Relaxed structures: P-3m1 La2O2Se(0001) on P-3m1 TiS2(0001)

3 cells of La2O2Se(0001) on 4 of TiS2(0001), with [01-10] along [11-20]; the film is strained by −3.3% and −3.3% in the plane and +2.7% along its normal. The learned potential PET-MAD placed the film on the substrate, for up to three pairs of terminations. DFT then relaxed up to 6 Å on each side of the interface, with the rest of the substrate held and the rest of the film rigid, and the same atoms of each slab alone.

The interface (18 La, 18 O, 32 S, 9 Se and 16 Ti atoms), relaxed in r2SCAN+rVV10:
93
Lattice="6.8243 0 0 -3.4122 5.9101 0 0 0 56" pbc="T T F"
S 1.704 0.979 6.619
S 5.116 0.979 6.619
S -0.002 3.934 6.619
S 3.41 3.934 6.619
Ti 1.701 2.942 8.03
Ti 5.113 2.942 8.03
Ti -0.005 5.897 8.03
Ti 3.407 5.897 8.03
S -0.002 1.965 9.434
S 3.411 1.965 9.434
S -1.708 4.92 9.434
S 1.704 4.92 9.434
S 1.706 0.985 12.344
S 5.118 0.985 12.344
S 0 3.94 12.344
S 3.412 3.94 12.344
Ti 0 0 13.751
Ti 3.412 0 13.751
Ti -1.706 2.955 13.751
Ti 1.706 2.955 13.751
S 0 1.97 15.158
S 3.412 1.97 15.158
S -1.706 4.925 15.158
S 1.706 4.925 15.158
S 1.706 0.985 18.068
S 5.118 0.985 18.068
S 0 3.94 18.068
S 3.412 3.94 18.068
Ti 0 0 19.475
Ti 3.412 0 19.475
Ti -1.706 2.955 19.475
Ti 1.706 2.955 19.475
S 0 1.97 20.882
S 3.412 1.97 20.882
S -1.706 4.925 20.882
S 1.706 4.925 20.882
S 1.707 0.988 23.767
S 5.116 0.989 23.766
S -0.005 3.942 23.767
S 3.41 3.947 23.767
Ti 3.406 0.007 25.157
Ti 6.816 0.007 25.155
Ti 1.701 2.961 25.171
Ti 5.114 2.961 25.158
S -0.018 1.993 26.577
S 3.397 1.958 26.578
S -1.712 4.932 26.601
S 1.72 4.934 26.578
O 0.568 1.004 29.388
O 3.979 2.993 29.388
O 0.551 4.952 29.389
La 5.111 1.012 29.848
La 1.699 2.982 29.847
La -1.713 4.952 29.891
Se 2.845 1.026 32.024
Se -0.568 2.975 32.024
Se 2.827 4.957 32.024
La 0.566 1.018 34.131
La 3.978 2.989 34.131
La 0.565 4.959 34.131
O 5.115 1.018 34.799
O 1.702 2.988 34.799
O -1.71 4.958 34.799
O 0.563 1.019 36.603
O 3.976 2.99 36.603
O 0.563 4.96 36.603
La 5.114 1.019 37.266
La 1.702 2.989 37.266
La -1.71 4.959 37.266
Se 2.84 1.018 39.375
Se -0.572 2.988 39.375
Se 2.84 4.958 39.375
La 0.564 1.017 41.485
La 3.976 2.987 41.485
La 0.564 4.957 41.485
O 5.115 1.018 42.147
O 1.702 2.988 42.147
O -1.71 4.958 42.147
O 0.563 1.019 43.951
O 3.976 2.99 43.951
O 0.563 4.96 43.951
La 5.114 1.019 44.614
La 1.702 2.989 44.614
La -1.71 4.959 44.614
Se 2.842 1.02 46.733
Se -0.57 2.99 46.733
Se 2.842 4.96 46.733
La 0.563 1.014 48.855
La 3.975 2.984 48.855
La 0.563 4.954 48.855
O 5.114 1.014 49.456
O 1.702 2.985 49.456
O -1.71 4.955 49.456

The strained slab of P-3m1 La2O2Se(0001) alone (18 La, 18 O and 9 Se atoms), relaxed in r2SCAN+rVV10:
45
Lattice="6.8243 0 0 -3.4122 5.9101 0 0 0 33.6" pbc="T T F"
O 0.565 1.016 6.736
O 3.977 2.986 6.736
O 0.565 4.956 6.736
La 5.115 1.017 7.349
La 1.703 2.987 7.349
La -1.709 4.957 7.349
Se 2.84 1.016 9.448
Se -0.572 2.986 9.448
Se 2.84 4.956 9.448
La 0.565 1.015 11.553
La 3.978 2.985 11.553
La 0.565 4.955 11.553
O 5.115 1.015 12.22
O 1.703 2.985 12.22
O -1.709 4.955 12.22
O 0.564 1.016 14.024
O 3.977 2.987 14.024
O 0.564 4.957 14.024
La 5.115 1.016 14.687
La 1.703 2.986 14.687
La -1.71 4.956 14.687
Se 2.841 1.015 16.796
Se -0.572 2.985 16.796
Se 2.841 4.955 16.796
La 0.565 1.014 18.907
La 3.977 2.984 18.907
La 0.565 4.954 18.907
O 5.115 1.015 19.568
O 1.703 2.985 19.568
O -1.709 4.955 19.568
O 0.564 1.016 21.372
O 3.977 2.987 21.372
O 0.564 4.957 21.372
La 5.115 1.016 22.035
La 1.703 2.986 22.035
La -1.71 4.956 22.035
Se 2.843 1.017 24.155
Se -0.57 2.987 24.155
Se 2.843 4.957 24.155
La 0.564 1.011 26.276
La 3.976 2.981 26.276
La 0.564 4.951 26.276
O 5.115 1.011 26.877
O 1.703 2.982 26.877
O -1.709 4.952 26.877
